Relaxed crystal structures

CaPd3P (Aea2), relaxed in r2SCAN:
{"group": "Aea2", "cell": {"a": 8.896, "b": 9.136, "c": 8.774}, "sites": [["Ca", "4a", 0, 0, 0], ["Ca", "4a", 0, 0, 0.449], ["Pd", "8b", 0.0434, 0.219, 0.7095], ["Pd", "8b", 0.2161, 0.2524, 0.9809], ["Pd", "8b", 0.2221, 0.4497, 0.2297], ["P", "8b", 0.1946, 0.1866, 0.2399]]}

WPdP8 (P-31c), relaxed in r2SCAN:
{"group": "P-31c", "cell": {"a": 6.328, "c": 8.885}, "sites": [["W", "2c", "1/3", "2/3", 0.25], ["Pd", "2b", 0, 0, 0], ["P", "4f", "1/3", "2/3", 0.5366], ["P", "12i", 0.3318, 0.2842, 0.3427]]}

OsPdP6 (C2/m), relaxed in r2SCAN:
{"group": "C2/m", "cell": {"a": 11.443, "b": 8.1, "c": 8.081, "beta": 135}, "sites": [["Os", "4e", 0.25, 0.25, 0], ["Pd", "4f", 0.25, 0.25, 0.5], ["P", "8j", 0.1384, 0.3559, 0.1329], ["P", "8j", 0.0054, 0.1389, 0.6495], ["P", "4i", 0.3501, 0, 0.2103], ["P", "4i", 0.361, 0, 0.4989]]}

RePdP6 (C2/m), relaxed in r2SCAN:
{"group": "C2/m", "cell": {"a": 11.45, "b": 8.174, "c": 8.125, "beta": 134.81}, "sites": [["Re", "4e", 0.25, 0.25, 0], ["Pd", "4f", 0.25, 0.25, 0.5], ["P", "8j", 0.1377, 0.3575, 0.1318], ["P", "8j", 0.0066, 0.138, 0.6487], ["P", "4i", 0.3526, 0, 0.2139], ["P", "4i", 0.3613, 0, 0.4996]]}

IrPdP6 (C2/m), relaxed in r2SCAN:
{"group": "C2/m", "cell": {"a": 11.537, "b": 8.077, "c": 8.101, "beta": 135.22}, "sites": [["Ir", "4e", 0.25, 0.25, 0], ["Pd", "4f", 0.25, 0.25, 0.5], ["P", "8j", 0.1366, 0.3593, 0.1309], ["P", "8j", 0.0053, 0.1364, 0.6456], ["P", "4i", 0.3543, 0, 0.2169], ["P", "4i", 0.3626, 0, 0.5014]]}

RuPdP6 (C2/m), relaxed in r2SCAN:
{"group": "C2/m", "cell": {"a": 11.427, "b": 8.086, "c": 8.067, "beta": 135.02}, "sites": [["Ru", "4e", 0.25, 0.25, 0], ["Pd", "4f", 0.25, 0.25, 0.5], ["P", "8j", 0.1387, 0.3564, 0.1326], ["P", "8j", 0.0059, 0.1389, 0.6495], ["P", "4i", 0.3512, 0, 0.211], ["P", "4i", 0.3613, 0, 0.4989]]}

FePdP6 (C2/m), relaxed in r2SCAN:
{"group": "C2/m", "cell": {"a": 11.26, "b": 7.895, "c": 7.914, "beta": 135.37}, "sites": [["Fe", "4e", 0.25, 0.25, 0], ["Pd", "4f", 0.25, 0.25, 0.5], ["P", "8j", 0.1413, 0.3526, 0.1269], ["P", "8j", 0.0133, 0.1419, 0.6602], ["P", "4i", 0.3426, 0, 0.1962], ["P", "4i", 0.3626, 0, 0.499]]}

Mo4PdP5 (P63/mmc), relaxed in r2SCAN:
{"group": "P6_3/mmc", "cell": {"a": 3.283, "c": 31.379}, "sites": [["Pd", "2a", 0, 0, 0], ["Mo", "4e", 0, 0, 0.0994], ["Mo", "4e", 0, 0, 0.1997], ["P", "4f", "1/3", "2/3", 0.0511], ["P", "4f", "1/3", "2/3", 0.1504], ["P", "2c", "1/3", "2/3", 0.25]]}

Mo4PdP5 (P63/mmc), relaxed in PBEsol:
{"group": "P6_3/mmc", "cell": {"a": 3.251, "c": 31.299}, "sites": [["Pd", "2a", 0, 0, 0], ["Mo", "4e", 0, 0, 0.0995], ["Mo", "4e", 0, 0, 0.1997], ["P", "4f", "1/3", "2/3", 0.0508], ["P", "4f", "1/3", "2/3", 0.1503], ["P", "2c", "1/3", "2/3", 0.25]]}

Mo4PdP5 (P63/mmc), relaxed in r2SCAN:
{"group": "P6_3/mmc", "cell": {"a": 3.208, "c": 33.023}, "sites": [["Pd", "2a", 0, 0, 0], ["Mo", "4f", "1/3", "2/3", 0.8952], ["Mo", "4f", "1/3", "2/3", 0.7984], ["P", "4f", "1/3", "2/3", 0.0556], ["P", "4f", "1/3", "2/3", 0.1533], ["P", "2c", "1/3", "2/3", 0.25]]}

ZrPdP (Pnma), relaxed in r2SCAN:
{"group": "Pnma", "cell": {"a": 6.59, "b": 3.822, "c": 7.582}, "sites": [["Zr", "4c", 0.032, 0.25, 0.6782], ["Pd", "4c", 0.1526, 0.25, 0.0594], ["P", "4c", 0.26, 0.25, 0.3724]]}

WPdP8 (P2/c), relaxed in r2SCAN:
{"group": "P2/c", "cell": {"a": 5.392, "b": 11.35, "c": 5.987, "beta": 112.66}, "sites": [["W", "2e", 0, 0.939, 0.25], ["Pd", "2f", 0.5, 0.4056, 0.25], ["P", "4g", 0.2193, 0.4063, 0.8121], ["P", "4g", 0.7214, 0.9125, 0.8137], ["P", "4g", 0.275, 0.7778, 0.1918], ["P", "4g", 0.7836, 0.2664, 0.1844]]}

WPdP8 (P-1), relaxed in r2SCAN:
{"group": "P-1", "cell": {"a": 5.343, "b": 5.35, "c": 6.451, "alpha": 94.6, "beta": 70.03, "gamma": 91.04}, "sites": [["W", "1a", 0, 0, 0], ["Pd", "1g", 0, 0.5, 0.5], ["P", "2i", 0.2269, 0.3435, 0.1211], ["P", "2i", 0.7727, 0.8442, 0.3648], ["P", "2i", 0.3424, 0.8059, 0.3943], ["P", "2i", 0.6642, 0.2663, -0.03]]}

WPdP8 (C2), relaxed in r2SCAN:
{"group": "C2", "cell": {"a": 5.264, "b": 11.056, "c": 6.392, "beta": 113.8}, "sites": [["W", "2a", 0, 0.94, 0], ["Pd", "2b", 0, 0.1078, 0.5], ["P", "4c", 0.2336, 0.4446, 0.582], ["P", "4c", 0.7788, 0.5974, 0.9481], ["P", "4c", 0.2709, 0.7851, 0.9333], ["P", "4c", 0.7256, 0.2632, 0.5702]]}
